Relaxed crystal structures

Mn2ZnAl (I4/mmm), relaxed in r2SCAN:
{"group": "I4/mmm", "cell": {"a": 3.857, "c": 7.325}, "sites": [["Mn", "4d", 0, 0.5, 0.25], ["Zn", "2b", 0, 0, 0.5], ["Al", "2a", 0, 0, 0]]}

Mn2Cu3Al (R-3m), relaxed in r2SCAN:
{"group": "R-3m", "cell": {"a": 4.842, "c": 11.776}, "sites": [["Mn", "6c", 0, 0, 0.3763], ["Cu", "9d", 0.5, 0, 0.5], ["Al", "3a", 0, 0, 0]]}

Mn2Cu2ZnAl (C2/m), relaxed in r2SCAN:
{"group": "C2/m", "cell": {"a": 8.422, "b": 4.887, "c": 4.935, "beta": 125.75}, "sites": [["Mn", "4i", 0.3773, 0, 0.1273], ["Cu", "4f", 0.25, 0.25, 0.5], ["Zn", "2c", 0, 0, 0.5], ["Al", "2a", 0, 0, 0]]}

Mn2AuAl (Fm-3m), relaxed in r2SCAN:
{"group": "Fm-3m", "cell": {"a": 6.268}, "sites": [["Mn", "8c", 0.25, 0.25, 0.25], ["Au", "4b", 0.5, 0.5, 0.5], ["Al", "4a", 0, 0, 0]]}

LiMn2Al (Fm-3m), relaxed in r2SCAN:
{"group": "Fm-3m", "cell": {"a": 6.158}, "sites": [["Mn", "8c", 0.25, 0.25, 0.25], ["Li", "4b", 0.5, 0.5, 0.5], ["Al", "4a", 0, 0, 0]]}

MgMn2Al (Fm-3m), relaxed in r2SCAN:
{"group": "Fm-3m", "cell": {"a": 6.302}, "sites": [["Mn", "8c", 0.25, 0.25, 0.25], ["Mg", "4b", 0.5, 0.5, 0.5], ["Al", "4a", 0, 0, 0]]}

Mn2NiCu2Al (C2/m), relaxed in r2SCAN:
{"group": "C2/m", "cell": {"a": 8.367, "b": 4.819, "c": 4.734, "beta": 125.07}, "sites": [["Mn", "4i", 0.3746, 0, 0.131], ["Cu", "4f", 0.25, 0.25, 0.5], ["Ni", "2c", 0, 0, 0.5], ["Al", "2a", 0, 0, 0]]}

Mn2CuAl (C2/m), relaxed in r2SCAN:
{"group": "C2/m", "cell": {"a": 8.838, "b": 3.141, "c": 4.187, "beta": 110.99}, "sites": [["Mn", "4i", 0.2556, 0, 0.7656], ["Cu", "2a", 0, 0, 0], ["Al", "2d", 0, 0.5, 0.5]]}
